Relaxed structures: amorphous SiO2/HfO2 with an oxide layer of 75% Tm and 25% Pa

Each slab has the added oxide between SiO2 below and HfO2 above. Learned potentials melted, quenched and relaxed it. DFT then relaxed only its middle, for up to 12 steps.

A slab (Hf24O110Pa2Si24Tm6), relaxed in r2SCAN:
166
Lattice="10.5 0 0 0 10.5 0 0 0 29" pbc="T T F"
O 4.544 0.043 5.335
O 7.251 0.693 5.251
O 0.292 7.362 5.282
O 1.915 9.595 5.407
O 9.718 9.804 5.367
O 3.735 7.748 5.476
O 5.562 2.706 5.725
O 0.119 4.393 5.699
Si 5.759 1.071 5.888
Si 0.486 8.895 5.851
Si 3.477 9.357 5.857
Si 8.717 0.44 5.983
O 9.642 1.796 5.981
O 4.323 5.068 5.981
Si 0.344 5.976 6.178
Si 3.5 6.407 6.438
Si 5.507 4.121 6.597
Si 10.071 3.192 6.694
O 6.832 5.11 6.728
O 1.92 6.02 6.656
O 9.479 6.137 7.108
O 5.866 0.78 7.484
O 8.721 3.647 7.458
O 0.529 8.757 7.485
O 3.595 9.379 7.485
O 8.28 10.356 7.454
Si 8.234 5.179 7.595
O 0.654 3.058 7.91
O 4.152 6.838 7.865
O 6.113 8.684 7.871
O 5.189 3.599 8.105
Si 6.819 10.139 8.138
Si 4.563 8.34 8.289
O 0.574 0.648 8.481
Si 0.458 9.596 8.858
O 7.997 5.668 9.119
Si 0.629 2.074 9.189
Si 4.762 4.061 9.58
O 3.187 4.506 9.795
O 4.315 8.584 9.835
O 1.763 9.261 9.76
O 9.702 9.26 9.815
O 6.815 10.294 9.765
O 1.976 2.142 10.043
O 9.902 2.292 10.199
O 5.73 5.158 10.229
Si 7.324 5.124 10.486
O 4.566 2.729 10.552
Si 2.978 3.158 10.727
Si 3.06 9.174 10.698
O 7.81 3.626 10.797
Si 6.759 9.759 11.28
O 3.52 0.027 11.423
Si 9.28 3.209 11.385
Si 9.524 8.943 11.398
O 7.902 8.615 11.519
O 10.142 4.491 11.769
O 7.598 5.992 11.832
O 2.706 7.99 11.773
O 10.309 7.724 11.992
O 5.582 9.034 12.108
O 7.024 0.547 12.295
O 2.604 3.442 12.268
O 9.595 10.29 12.329
O 8.985 2.287 12.699
Tm 4.591 0.254 13.143
Si 8.512 0.799 13.055
Tm 10.378 6.032 13.16
Si 3.254 7.671 13.229
O 4.553 6.733 13.28
Pa 6.672 7.193 13.324
Si 3.02 2.688 13.638
O 2.432 1.171 13.651
O 4.623 2.561 13.886
O 2.001 6.848 14.017
O 3.458 9.063 14.084
O 9.809 4.179 14.549
O 8.755 6.82 14.503
O 8.357 0.441 14.604
O 6.733 8.636 14.682
O 2.453 3.613 14.841
O 6.516 5.481 14.76
O 0.32 9.209 15.03
Tm 8.741 8.998 15.427
Pa 1.928 10.283 15.383
Tm 5.034 4.105 15.496
Hf 8.254 4.852 15.589
Si 2.15 6.537 15.631
Hf 0.702 3.494 15.801
O 0.54 1.517 15.908
O 7.163 3.279 15.896
O 3.556 5.817 15.937
O 3.58 0.798 15.977
O 0.752 5.745 15.989
O 2.065 7.821 16.665
O 9.675 3.35 17.287
Tm 7.155 1.728 17.385
O 5.036 3.001 17.389
O 8.745 5.662 17.48
O 8.793 8.209 17.51
O 1.935 2.919 17.613
O 9.008 0.48 17.673
O 5.727 5.502 17.669
O 5.649 8.137 17.74
O 1.858 0.245 17.794
O 5.474 0.434 17.807
Hf 3.726 1.531 17.926
Hf 0.195 6.747 17.892
Tm 3.898 6.776 17.91
Hf 0.213 1.59 18.057
O 1.909 5.744 18.232
Hf 7.19 6.961 18.222
O 7.301 3.105 19.006
O 0.362 8.368 19.04
Hf 5.48 4.157 19.195
Hf 9.003 4.219 19.196
Hf 5.513 9.535 19.241
Hf 8.897 9.606 19.227
Hf 2.082 4.112 19.329
O 3.619 8.394 19.288
Hf 2.004 9.484 19.371
O 3.744 2.984 19.503
O 0.212 3.059 19.567
O 10.355 5.741 19.62
O 0.161 0.331 19.747
O 7.263 0.315 19.696
O 3.696 0.368 19.706
O 3.895 5.507 19.714
O 7.266 5.569 19.745
O 7.294 8.322 19.661
O 1.971 4.442 21.381
O 5.47 4.44 21.379
O 8.967 4.443 21.382
O 1.972 9.693 21.378
O 5.469 9.689 21.38
O 8.968 9.692 21.377
O 1.971 1.719 21.574
O 5.469 1.716 21.575
O 8.969 1.718 21.573
O 1.969 6.967 21.573
O 5.469 6.965 21.574
O 8.969 6.967 21.573
Hf 0.219 0.605 21.861
Hf 3.719 0.602 21.865
Hf 7.219 0.602 21.864
Hf 0.218 5.853 21.865
Hf 3.718 5.851 21.863
Hf 7.218 5.851 21.865
Hf 1.971 3.187 22.965
Hf 5.47 3.186 22.963
Hf 8.97 3.187 22.965
Hf 1.97 8.438 22.961
Hf 5.47 8.435 22.963
Hf 8.97 8.438 22.961
O 0.219 4.481 23.338
O 3.72 4.479 23.336
O 7.217 4.478 23.337
O 0.219 9.731 23.331
O 3.719 9.728 23.337
O 7.22 9.729 23.336
O 0.219 2.039 23.389
O 3.72 2.038 23.392
O 7.22 2.037 23.391
O 0.219 7.29 23.389
O 3.718 7.287 23.388
O 7.219 7.287 23.39

A slab (Hf24O110Pa2Si24Tm6), relaxed in r2SCAN:
166
Lattice="10.5 0 0 0 10.5 0 0 0 29" pbc="T T F"
O 6.674 5.241 5.209
O 9.338 4.465 5.349
O 8.583 6.984 5.438
O 5.724 2.921 5.453
O 5.652 0.36 5.582
O 0.932 2.723 5.725
O 3.814 4.537 5.664
O 0.122 8.522 5.68
O 7.84 9.416 5.676
Si 8.158 5.497 5.838
O 5.369 8.294 5.829
O 1.144 0.239 5.923
Si 5.435 4.437 5.907
O 3.397 1.702 6.016
O 3.029 6.829 6.045
Si 9.041 8.372 6.094
Si 5.002 1.686 6.199
Si 6.322 9.556 6.242
Si 0.051 3.935 6.303
Si 1.845 1.586 6.426
O 1.177 5.092 6.525
Si 1.333 9.261 6.527
Si 2.759 5.348 6.626
O 2.973 9.179 6.57
Si 4.019 7.942 6.66
O 5.596 4.886 7.47
O 8.157 5.403 7.466
O 5.412 1.902 7.744
O 9.838 3.473 7.698
O 8.956 8.503 7.716
O 6.14 9.698 7.86
O 1.737 1.59 8.045
O 4.577 7.365 8.097
O 0.969 8.95 8.084
O 3.217 5.222 8.209
Si 8.679 4.283 8.516
Si 4.744 5.787 8.523
Si 9.995 9.21 8.729
O 9.903 0.354 8.778
O 7.448 3.324 8.974
Si 6.148 2.431 9.131
O 3.906 0.252 9.203
Si 5.522 10.263 9.285
Si 2.566 1.167 9.406
O 6.505 0.989 9.724
O 9.308 4.847 9.91
O 5.273 5.774 10.01
O 2.804 2.579 10.14
O 9.833 8.467 10.142
Si 10.357 0.882 10.242
O 10.139 2.426 10.242
O 5.323 3.217 10.278
O 1.445 0.425 10.412
O 5.702 9.345 10.604
Si 9.953 3.833 11.037
Si 5.151 4.592 11.134
O 1.017 4.262 11.294
Si 2.439 3.48 11.425
O 9.483 0.149 11.452
Si 9.642 8.99 11.648
O 3.597 4.589 11.656
Si 5.647 9.965 12.164
O 9.018 3.511 12.282
O 6.167 4.983 12.289
O 8.517 8.186 12.495
O 4.123 10.411 12.457
O 6.802 0.479 12.647
O 0.453 8.805 12.576
O 2.428 2.465 12.717
O 5.781 8.485 13.013
Tm 2.205 9.961 13.157
Tm 8.473 1.715 13.337
Tm 6.975 6.572 13.324
O 0.252 1.536 13.649
Si 1.399 2.673 13.965
O 1.052 4.263 14.024
O 3.262 8.198 13.993
O 8.842 6.112 14.445
Si 4.835 8.357 14.392
Pa 9.605 8.234 14.588
O 4.037 4.157 14.818
Tm 2.843 5.904 14.819
O 8.793 10.408 14.829
O 5.357 6.849 14.855
O 0.729 6.901 15.047
O 1.037 9.669 15.03
O 9.234 3.075 15.249
O 5.234 9.635 15.312
Hf 10.235 4.934 15.426
O 1.853 2.185 15.457
O 7.588 8.143 15.488
O 6.754 1.97 15.728
Tm 10.494 0.986 15.89
Hf 5.221 3.418 16.106
O 6.802 4.754 16.165
Pa 7.049 10.266 16.37
O 1.641 4.905 16.467
O 2.938 7.248 16.546
Hf 1.438 8.578 16.707
Hf 6.74 6.71 16.825
O 9.889 8.314 16.767
Hf 8.171 3.022 17.048
O 4.047 2.04 17.051
O 8.654 1.017 17.297
O 9.328 4.819 17.317
Hf 2.281 3.029 17.41
O 5.215 7.791 17.375
O 0.236 2.534 17.528
O 4.129 4.646 17.556
O 0.885 10.284 17.628
O 6.515 3.186 18.226
Hf 2.709 6.116 18.185
O 7.696 8.301 18.169
O 6.078 10.344 18.177
O 1.133 7.438 18.444
O 6.601 6.121 18.762
O 2.135 1.636 18.941
O 1.687 4.515 18.928
Hf 9.635 8.155 18.85
Tm 4.409 1.104 19.004
Hf 0.222 1.125 19.115
Hf 5.421 4.558 19.231
Hf 10.251 4.585 19.177
Hf 5.677 8.361 19.159
O 9.425 2.831 19.643
O 4.1 6.396 19.618
O 9.385 6.333 19.681
O 4.14 9.59 19.674
O 9.57 9.942 19.673
O 4.188 3.04 19.762
O 0.148 1.112 21.325
O 5.396 1.104 21.321
O 0.141 4.621 21.322
O 5.39 4.607 21.316
O 0.149 8.126 21.332
O 5.398 8.102 21.323
O 2.867 1.11 21.517
O 8.117 1.111 21.521
O 2.861 4.61 21.509
O 8.114 4.616 21.515
O 2.868 8.113 21.52
O 8.12 8.115 21.527
Hf 3.977 2.861 21.797
Hf 9.227 2.865 21.802
Hf 3.981 6.359 21.799
Hf 9.232 6.365 21.811
Hf 3.983 9.861 21.804
Hf 9.236 9.865 21.816
Hf 1.394 1.114 22.91
Hf 6.643 1.108 22.909
Hf 1.393 4.614 22.905
Hf 6.639 4.609 22.904
Hf 1.399 8.115 22.915
Hf 6.644 8.108 22.912
O 0.093 2.872 23.276
O 2.537 2.864 23.327
O 5.342 2.86 23.274
O 7.784 2.861 23.327
O 0.1 6.369 23.285
O 2.543 6.359 23.326
O 5.346 6.353 23.277
O 7.789 6.358 23.336
O 0.099 9.873 23.296
O 2.542 9.865 23.332
O 5.347 9.857 23.282
O 7.789 9.861 23.338

A slab (Hf24O110Pa2Si24Tm6), relaxed in r2SCAN:
166
Lattice="10.5 0 0 0 10.5 0 0 0 29" pbc="T T F"
O 9.456 5.36 5.137
O 4.896 7.964 5.133
O 6.75 5.894 5.158
O 4.37 0.25 5.433
O 0.571 7.324 5.433
O 1.628 4.806 5.519
O 2.514 9.02 5.534
O 4.18 5.397 5.591
Si 5.356 6.507 5.752
O 6.089 2.103 5.899
O 3.513 2.834 5.878
Si 0.357 5.767 5.872
Si 4.083 9.208 5.857
O 0.042 10.028 5.887
Si 8.049 5.33 5.963
Si 1.043 8.726 6.093
Si 3.06 4.377 6.191
Si 4.574 1.642 6.251
O 7.927 3.803 6.472
O 8.487 1.21 6.669
Si 7.349 2.369 6.88
Si 9.803 0.37 7.091
O 8.207 6.273 7.284
O 5.62 6.753 7.334
O 4.476 9.098 7.438
O 0.142 5.611 7.493
O 1.114 8.47 7.686
O 0.369 1.413 7.796
O 2.906 4.525 7.815
O 4.504 1.344 7.856
O 9.441 9.755 8.22
Si 4.758 7.742 8.272
O 6.78 2.412 8.416
Si 9.351 6.058 8.398
O 3.315 7.041 8.438
Si 0.017 8.71 8.843
Si 5.536 1.586 9.056
Si 2.952 5.598 9.052
O 9.631 7.394 9.214
O 8.815 4.809 9.254
Si 0.497 1.875 9.374
O 1.344 3.213 9.719
O 5.367 8.158 9.7
O 5.9 0.19 9.767
O 9.466 2.236 9.845
O 1.61 5.655 9.992
O 4.147 5.341 10.149
O 5.032 2.57 10.232
O 0.898 8.89 10.164
O 1.28 0.823 10.299
Si 8.912 3.676 10.384
O 3.487 9.815 10.53
Si 5.093 9.518 10.559
Si 1.123 4.352 10.858
Si 1.894 9.945 10.896
O 7.481 3.462 11.081
O 10.076 4.283 11.365
Si 5.972 2.99 11.468
Si 4.74 5.643 11.614
O 6.008 6.535 11.89
O 5.714 9.409 12.042
O 1.985 4.239 12.222
O 5.224 4.194 12.239
O 1.696 9.706 12.452
O 6.117 1.847 12.579
O 3.678 6.097 12.823
Si 2.402 5.238 13.443
Si 6.188 9.363 13.585
Tm 6.357 5.993 13.92
O 1.241 6.288 13.901
O 7.292 0.037 14.024
Tm 1.193 8.45 13.963
O 6.899 8.031 14.137
O 7.793 4.423 14.305
Pa 6.792 2.414 14.512
O 4.905 9.7 14.531
O 9.801 9.076 14.726
O 2.75 4.479 14.823
O 5.421 3.788 15.052
O 2.25 9.57 15.407
O 8.527 1.726 15.555
Pa 8.502 10.062 15.811
Tm 1.148 5.373 16.145
O 5.978 1.125 16.233
Tm 8.342 5.033 16.289
O 6.242 6.146 16.267
Hf 4.354 10.317 16.291
O 10.141 3.782 16.404
Tm 4.264 4.944 16.427
O 9.838 6.576 16.403
O 2.883 6.688 16.446
O 0.005 0.485 16.453
O 2.716 1.117 16.599
Si 1.534 10.445 16.567
Hf 9.734 2.299 17.606
O 8.051 8.558 17.582
O 4.63 8.752 17.59
O 7.826 3.428 17.777
O 2.106 4.084 17.777
O 1.65 9.41 17.833
O 8.144 0.854 17.972
O 4.718 3.401 18.015
Hf 6.341 7.246 18.178
O 4.584 0.819 18.265
O 8.047 6.029 18.277
O 4.587 6.15 18.326
O 1.092 6.424 18.322
Hf 9.718 7.224 18.337
Hf 2.905 7.43 18.329
Hf 6.365 2.005 18.382
O 1.02 1.541 18.488
Hf 2.929 2.233 18.493
O 9.957 3.638 19.27
O 10.088 8.845 19.417
Hf 1.258 4.773 19.631
O 6.276 8.69 19.624
Tm 8.174 9.945 19.639
Hf 8.14 4.584 19.724
Hf 4.643 9.893 19.738
Hf 1.058 10.292 19.707
Hf 4.684 4.68 19.774
O 6.413 3.458 19.91
O 2.988 8.798 19.858
O 6.375 0.821 20.081
O 2.898 0.857 20.136
O 2.927 3.531 20.082
O 6.386 6.019 20.096
O 9.819 6.041 20.124
O 2.885 6.082 20.107
O 9.862 0.776 20.234
O 1.138 4.913 21.805
O 4.645 4.914 21.807
O 8.139 4.91 21.808
O 1.138 10.163 21.804
O 4.648 10.163 21.806
O 8.139 10.161 21.809
O 1.137 2.187 21.997
O 4.64 2.188 21.999
O 8.137 2.186 22.005
O 1.14 7.438 21.997
O 4.642 7.438 22
O 8.14 7.437 22.002
Hf 2.89 1.074 22.288
Hf 6.389 1.071 22.294
Hf 9.887 1.071 22.291
Hf 2.89 6.324 22.288
Hf 6.391 6.321 22.292
Hf 9.889 6.322 22.29
Hf 1.139 3.658 23.386
Hf 4.64 3.657 23.389
Hf 8.139 3.657 23.392
Hf 1.141 8.908 23.387
Hf 4.643 8.908 23.389
Hf 8.142 8.907 23.391
O 2.888 2.51 23.812
O 6.387 2.507 23.819
O 9.89 2.509 23.816
O 2.888 4.95 23.758
O 6.389 4.948 23.765
O 9.888 4.95 23.763
O 2.891 7.76 23.814
O 6.391 7.756 23.818
O 9.893 7.759 23.814
O 2.891 10.2 23.757
O 6.39 10.198 23.767
O 9.89 10.2 23.764

A slab (Hf24O110Pa2Si24Tm6), relaxed in r2SCAN:
166
Lattice="10.5 0 0 0 10.5 0 0 0 29" pbc="T T F"
O 3.771 7.743 5.199
O 9.585 5.311 5.302
O 9.465 2.635 5.425
O 9.933 0.17 5.477
O 1.26 6.575 5.476
O 5.697 9.625 5.48
O 1.648 9.165 5.577
O 7.476 1.032 5.84
Si 2.315 7.725 5.895
O 9.752 8.157 5.856
Si 10.224 6.617 6.041
O 6.062 6.858 5.97
Si 5.131 8.196 5.986
Si 9.016 1.282 6.193
O 4.958 1.707 6.176
Si 9.757 3.975 6.231
Si 0.182 9.459 6.193
Si 6.038 0.501 6.302
O 5.662 4.224 6.544
O 0.708 3.971 6.948
Si 4.71 3.021 7.114
O 3.136 3.356 7.142
Si 5.891 5.716 7.144
O 8.655 4.036 7.419
O 2.402 7.455 7.505
O 9.818 6.382 7.612
O 4.741 8.423 7.557
O 9.345 1.273 7.814
O 0.458 9.829 7.769
O 6.136 0.165 7.862
Si 1.774 3.389 8.013
O 4.539 5.926 8.036
O 7.151 5.95 8.133
Si 8.667 5.42 8.253
Si 3.788 7.325 8.312
O 1.317 1.88 8.444
Si 0.189 0.711 8.602
O 5.104 2.772 8.659
O 1.889 4.233 9.402
Si 6.136 10.387 9.445
O 4.536 0.043 9.772
O 8.859 5.268 9.863
O 3.808 7.428 9.916
O 10.312 0.304 10.098
O 7.107 1.016 10.152
Si 5.14 3.304 10.189
O 6.548 9.015 10.165
O 4.48 4.755 10.355
O 2.229 0.846 10.737
O 6.632 3.499 10.741
Si 3.805 0.697 11.033
O 9.023 2.854 10.955
Si 1.768 4.518 11.008
Si 4.05 6.189 10.954
Si 7.546 2.207 11.142
O 4.483 2.174 11.157
Si 0.838 0.329 11.333
Si 9.205 4.467 11.254
O 0.271 4.82 11.428
O 2.548 5.873 11.479
O 2.303 3.299 11.928
O 1.055 9.37 12.007
Tm 6.176 8.573 12.135
O 5.031 6.64 12.151
O 3.989 10.301 12.37
O 0.178 1.257 12.473
O 7.254 1.788 12.689
O 8.625 4.833 12.728
O 8.337 8.464 12.682
Pa 10.17 8.376 13.376
Si 2.712 3.295 13.503
O 4.316 3.312 13.828
O 6.09 9.998 13.754
O 2.268 4.762 14.046
O 1.486 7.686 14.005
Tm 2.81 9.504 13.991
Si 0.511 1.318 14.069
O 2.042 1.946 14.144
Tm 4.313 5.639 14.201
Pa 6.002 1.575 14.4
O 4.322 7.914 14.392
O 0.62 10.253 14.556
Tm 8.887 3.95 14.704
O 9.926 2.184 14.804
O 6.891 3.202 15.095
O 9.713 7.677 15.376
Tm 1.434 6.16 15.55
Hf 5.528 9.047 15.533
O 7.067 7.683 15.622
O 3.905 10.393 15.621
O 6.757 0.327 15.932
O 10.223 5.039 15.926
O 3.505 5.77 16.079
Si 8.464 7.799 16.402
O 8.631 9.133 17.334
O 1.83 9.269 17.538
O 8.536 6.651 17.595
O 5.289 9.207 17.56
O 1.823 1.355 17.662
O 5.236 4.038 17.744
O 1.398 6.643 17.66
Tm 0.035 0.061 17.844
O 8.644 1.238 17.796
O 5.207 1.266 17.808
O 8.562 4.077 17.765
O 1.727 4.159 17.768
Hf 3.433 0.046 17.868
O 5.321 6.526 17.898
Hf 6.955 0.124 18.017
Hf 10.407 5.116 18.039
Hf 3.54 5.223 18.044
Hf 6.88 5.147 18.258
Hf 1.721 2.626 19.236
Hf 1.716 7.971 19.159
Hf 5.156 2.615 19.299
Hf 8.701 2.592 19.285
Hf 5.224 7.94 19.277
Hf 8.743 7.909 19.358
O 7.016 9.049 19.407
O 10.428 9.002 19.353
O 3.508 9.066 19.371
O 10.429 3.708 19.473
O 3.465 3.75 19.531
O 3.375 6.537 19.636
O 3.43 1.206 19.677
O 6.932 1.247 19.734
O 10.483 1.242 19.689
O 6.908 3.75 19.663
O 10.28 6.439 19.682
O 7.044 6.492 19.775
O 1.683 2.379 21.382
O 5.189 2.378 21.376
O 8.687 2.38 21.379
O 1.688 7.63 21.392
O 5.19 7.631 21.393
O 8.692 7.633 21.394
O 1.689 5.104 21.58
O 5.189 5.104 21.576
O 8.688 5.107 21.581
O 1.687 10.352 21.58
O 5.188 10.351 21.579
O 8.688 10.352 21.587
Hf 3.438 0.968 21.863
Hf 6.938 0.967 21.864
Hf 10.437 0.97 21.868
Hf 3.439 6.221 21.873
Hf 6.939 6.222 21.873
Hf 10.439 6.223 21.875
Hf 1.688 3.633 22.966
Hf 5.188 3.631 22.961
Hf 8.686 3.631 22.965
Hf 1.688 8.886 22.975
Hf 5.187 8.886 22.976
Hf 8.688 8.884 22.979
O 3.439 2.34 23.332
O 6.937 2.337 23.333
O 10.434 2.339 23.34
O 3.438 7.592 23.346
O 6.939 7.59 23.348
O 10.441 7.592 23.35
O 3.44 4.78 23.394
O 6.936 4.779 23.394
O 10.438 4.78 23.394
O 3.438 10.036 23.397
O 6.935 10.033 23.4
O 10.439 10.035 23.401

A slab (Hf24O110Pa2Si24Tm6), relaxed in r2SCAN:
166
Lattice="10.5 0 0 0 10.5 0 0 0 29" pbc="T T F"
O 0.125 0.099 5.033
O 0.422 7.996 5.091
O 2.744 9.601 5.24
O 8.546 9.056 5.337
O 8.246 1.367 5.458
Si 1.164 9.407 5.499
O 7.656 3.997 5.642
O 8.871 6.288 5.601
Si 9.131 0.048 5.74
Si 9.46 7.758 5.821
O 4.395 0.877 6.19
O 6.388 6.367 6.177
O 4.925 8.612 6.255
Si 7.792 2.586 6.447
Si 7.702 5.45 6.376
Si 3.871 9.848 6.425
O 3.899 6.18 6.898
Si 5.206 7.167 6.938
O 3.931 3.467 7.001
O 6.352 2.299 7.101
O 1.158 9.436 7.111
Si 4.771 2.083 7.233
O 9.299 10.493 7.37
O 9.624 7.905 7.456
O 8.867 2.793 7.659
Si 3.706 4.853 7.833
Si 10.282 9.322 7.917
O 7.91 5.144 7.982
O 3.472 9.816 8.013
O 2.251 5.004 8.532
O 5.641 7.363 8.503
O 4.45 1.598 8.746
Si 8.786 3.986 8.77
O 4.809 4.966 9.045
O 10.219 4.61 9.181
Si 3.696 0.238 9.311
O 10.463 9.549 9.489
Si 1.221 4.804 9.728
Si 5.21 6.396 9.739
O 2.231 0.406 9.937
O 8.036 3.473 10.085
O 1.588 3.44 10.543
O 4.601 10.048 10.491
O 3.934 6.884 10.61
O 6.494 6.307 10.698
Si 1.033 9.948 10.662
O 1.379 6.029 10.761
O 1.97 8.572 10.791
Si 2.47 7.143 11.246
O 0.502 1.016 11.315
Si 0.854 2.566 11.639
Si 8.313 3.613 11.669
O 8.443 7.777 11.764
Si 7.478 6.502 11.939
O 9.78 2.98 12.021
O 4.415 1.573 12.087
O 8.387 5.171 12.084
O 0.052 9.408 12.096
Si 4.477 10.441 12.064
O 7.227 2.775 12.476
O 3.008 10.011 12.722
O 4.971 4.733 12.777
Si 9.347 8.604 12.81
O 2.556 6.936 12.882
O 5.591 9.813 13.015
O 1.45 2.571 13.136
Hf 5.361 2.804 13.196
Tm 10.054 0.873 13.316
O 6.674 6.703 13.349
O 8.535 9.867 13.492
Si 5.594 5.649 13.951
O 9.834 7.647 14.046
Si 2.634 9.997 14.28
Si 2.932 6.984 14.45
O 1.036 10.271 14.489
O 4.453 6.498 14.733
Tm 6.717 10.195 14.716
O 6.141 1.732 14.753
Tm 1.95 3.815 14.777
O 4.01 3.305 14.974
O 6.343 4.608 14.973
O 10.076 4.553 15.034
O 2.856 8.51 15.015
O 3.521 0.394 15.241
O 1.949 6.016 15.342
O 9.702 1.372 15.414
Pa 9.901 6.473 15.853
Hf 5.682 3.171 16.136
O 8.461 9.429 16.203
O 1.28 2.898 16.508
Pa 10.432 10.135 16.484
Tm 9.574 3.205 16.578
O 7.982 6.201 16.657
O 5.887 9.814 16.72
O 7.494 2.505 16.924
O 0.604 7.961 16.942
Tm 3.746 9.869 17.055
O 1.564 0.398 17.544
O 0.058 5.158 17.639
O 3.982 1.355 18.014
O 5.605 3.877 18.042
Hf 7.432 9.686 18.032
O 9.17 0.601 18.123
Tm 2.02 6.304 18.09
O 3.532 7.855 18.069
Hf 2.204 2.42 18.169
O 2.952 4.342 18.262
O 8.809 8.014 18.389
O 8.366 4.397 18.609
Hf 7.484 6.405 18.602
Hf 7.198 2.706 18.916
O 6.343 8.199 18.87
O 6.524 0.723 19.053
O 0.483 2.689 19.282
O 5.78 5.942 19.641
Hf 4.454 4.387 19.728
Hf 10.015 4.62 19.717
O 0.657 6.353 19.796
Hf 4.575 7.748 19.761
Hf 10.027 0.813 19.924
Hf 4.71 1.065 19.899
Hf 10.045 8.085 19.949
O 0.685 9.691 19.873
O 3.931 9.695 20.143
O 3.21 2.563 20.236
O 3.321 6.157 20.247
O 8.658 2.526 20.345
O 5.756 2.835 20.313
O 8.644 6.226 20.311
O 8.622 9.737 20.347
O 4.513 0.924 21.953
O 9.765 0.925 21.965
O 4.513 4.431 21.959
O 9.764 4.427 21.966
O 4.512 7.923 21.956
O 9.765 7.922 21.965
O 1.983 4.427 22.146
O 1.986 0.924 22.151
O 7.237 0.925 22.155
O 7.238 4.426 22.156
O 1.983 7.921 22.152
O 7.237 7.925 22.158
Hf 3.102 2.676 22.433
Hf 8.355 2.675 22.446
Hf 3.103 6.175 22.438
Hf 8.355 6.177 22.449
Hf 3.101 9.673 22.435
Hf 8.353 9.675 22.448
Hf 0.52 0.923 23.546
Hf 5.763 0.924 23.54
Hf 0.521 4.424 23.547
Hf 5.767 4.425 23.543
Hf 0.518 7.922 23.55
Hf 5.762 7.924 23.544
O 4.47 2.676 23.907
O 9.725 2.675 23.92
O 4.469 6.184 23.917
O 9.722 6.18 23.926
O 4.47 9.676 23.908
O 9.726 9.676 23.919
O 1.667 2.677 23.963
O 6.911 2.675 23.967
O 1.667 6.17 23.97
O 6.911 6.173 23.971
O 1.668 9.671 23.968
O 6.912 9.675 23.971
